Relaxed surfaces of HfTa3Ir4Sn4 (P-43m)

Miller indices refer to the conventional cell with roughly a = 6.2 Å. A slab's termination, or an adsorbate's site, needn't be the most stable one. Unless it was free, the lattice is the bulk crystal's, which may come from another functional.

A (111) slab (3 Hf, 12 Ir, 12 Sn and 9 Ta atoms), relaxed in r2SCAN with the first 12 atoms held:
36
Lattice="8.8066 0 0 4.4033 7.6267 0 0 0 23.9882" pbc="T T F"
Sn 2.202 1.271 11.095
Sn 6.605 1.271 11.095
Sn 4.403 5.084 11.095
Sn 8.807 5.084 11.095
Ir 4.403 2.542 12.049
Ir 8.807 2.594 11.976
Ir 6.649 6.33 11.976
Ir 10.964 6.33 11.976
Hf 0 0 12.893
Ta 4.403 0 12.893
Ta 2.202 3.813 12.893
Ta 6.605 3.813 12.893
Sn 0 0 7.535
Sn 6.618 3.821 7.626
Sn 10.995 3.821 7.626
Sn 8.807 7.611 7.626
Ir 2.152 1.242 8.429
Ir 6.655 1.242 8.429
Ir 4.403 5.142 8.429
Ir 8.807 5.084 8.466
Hf 4.403 2.542 9.264
Ta 8.807 2.54 9.282
Ta 6.603 6.356 9.282
Ta 11.01 6.356 9.282
Sn 4.403 2.542 14.689
Sn 8.807 2.556 14.691
Sn 6.617 6.349 14.691
Sn 10.996 6.349 14.691
Ir 4.403 0.043 15.607
Ir 2.239 3.792 15.607
Ir 6.568 3.792 15.607
Ir 0 0 15.698
Ta 2.198 1.269 16.302
Ta 6.609 1.269 16.302
Ta 4.403 5.089 16.302
Hf 8.807 5.084 16.432

A (110) slab (3 Hf, 12 Ir, 12 Sn and 9 Ta atoms), relaxed in r2SCAN with the first 12 atoms held:
36
Lattice="6.2272 0 0 0 8.8066 0 0 0 26.0527" pbc="T T F"
Sn 0 2.202 11.948
Ta 3.114 2.202 11.948
Ir 1.588 4.403 11.903
Sn 0 6.605 11.948
Ta 3.114 6.605 11.948
Ir 1.588 0 11.992
Ta 0 0 14.149
Sn 3.114 0 14.149
Ir 4.639 2.157 14.149
Hf 0 4.403 14.149
Sn 3.114 4.403 14.149
Ir 4.639 6.649 14.149
Sn 5.974 2.219 7.259
Sn 5.974 6.587 7.259
Ir 1.622 0 7.611
Ta 3.04 2.197 7.731
Ir 1.534 4.403 7.678
Ta 3.04 6.609 7.731
Hf 0.053 0 9.685
Ir 4.624 2.239 9.726
Ta 0.032 4.403 9.717
Ir 4.624 6.567 9.726
Sn 3.159 0 9.811
Sn 3.135 4.403 9.787
Ir 1.558 0 16.347
Sn 0.039 2.202 16.289
Sn 0.039 6.605 16.289
Ta 3.153 2.212 16.37
Ir 1.589 4.403 16.432
Ta 3.153 6.594 16.37
Hf 6.13 0 18.426
Ir 4.626 2.269 18.406
Ta 6.161 4.403 18.381
Ir 4.626 6.538 18.406
Sn 3.064 0 18.669
Sn 2.875 4.403 18.898

A (100) slab (2 Hf, 8 Ir, 8 Sn and 6 Ta atoms), relaxed in r2SCAN with the first 10 atoms held:
24
Lattice="6.2272 0 0 0 6.2272 0 0 0 27.4544" pbc="T T F"
Hf 0 0 12.139
Sn 3.114 0 12.139
Sn 0 3.114 12.139
Ta 3.114 3.114 12.139
Ir 1.588 1.588 13.727
Ir 4.639 4.639 13.727
Sn 0 0 15.253
Ta 3.114 0 15.253
Ta 0 3.114 15.253
Sn 3.114 3.114 15.253
Ir 4.694 4.694 7.783
Sn 0.228 0.228 8.814
Sn 2.902 2.902 8.753
Ta 6.09 3.256 9.188
Ta 3.256 6.09 9.188
Ir 4.631 1.607 10.548
Ir 1.607 4.631 10.548
Ir 4.648 1.574 16.784
Ir 1.574 4.648 16.784
Ta 3.045 3.045 18.235
Hf 0.128 0.128 18.284
Sn 6.066 3.282 18.519
Sn 3.282 6.066 18.519
Ir 1.659 1.659 19.649

A (221) slab (5 Hf, 20 Ir, 20 Sn and 15 Ta atoms), relaxed in r2SCAN with the first 20 atoms held:
60
Lattice="8.8066 0 0 4.4033 13.2099 0 0 0 25.3786" pbc="T T F"
Ir 2.157 2.906 11.122
Ir 6.649 2.906 11.122
Hf 4.403 4.403 11.651
Ta 8.807 4.403 11.651
Sn 6.605 11.008 11.651
Sn 11.008 11.008 11.651
Ir 4.403 12.52 12.139
Ir 8.807 12.491 12.223
Ta 2.202 0.734 12.689
Ta 6.605 0.734 12.689
Sn 4.403 7.339 12.689
Sn 8.807 7.339 12.689
Ir 6.649 8.777 13.198
Ir 10.964 8.777 13.198
Sn 2.202 3.669 13.727
Sn 6.605 3.669 13.727
Hf 4.403 10.274 13.727
Ta 8.807 10.274 13.727
Ir 8.807 5.182 14.215
Ir 4.403 5.152 14.298
Sn 6.598 12.603 7.595
Sn 11.015 12.603 7.595
Ir 8.807 0.822 8.164
Ir 4.403 0.881 8.154
Ta 2.201 2.238 8.696
Ta 6.606 2.238 8.696
Sn 4.403 8.879 8.661
Sn 8.807 8.887 8.737
Ir 6.562 10.317 9.098
Ir 11.052 10.317 9.098
Sn 2.198 5.129 9.446
Sn 6.609 5.129 9.446
Ta 4.403 11.812 9.532
Hf 8.807 11.82 9.533
Ir 4.403 6.649 10.094
Ir 8.807 6.592 10.155
Ta 6.604 8.033 10.566
Ta 11.01 8.033 10.566
Sn 4.403 1.486 10.713
Sn 8.807 1.478 10.682
Ta 2.213 6.621 14.738
Ta 6.594 6.621 14.738
Sn 4.403 0.029 14.773
Sn 8.807 0.023 14.759
Ir 2.233 1.45 15.294
Ir 6.573 1.45 15.294
Ta 4.403 2.955 15.703
Sn 6.618 9.607 15.746
Sn 10.995 9.607 15.746
Hf 8.807 2.932 15.78
Ir 8.807 11.067 16.325
Ir 4.403 11.044 16.41
Ta 6.6 12.457 16.681
Ta 11.013 12.457 16.681
Sn 8.807 5.87 16.897
Sn 4.403 5.57 17.065
Ir 6.539 7.372 17.168
Ir 11.074 7.372 17.168
Ta 4.403 8.714 17.582
Hf 8.807 8.776 17.71
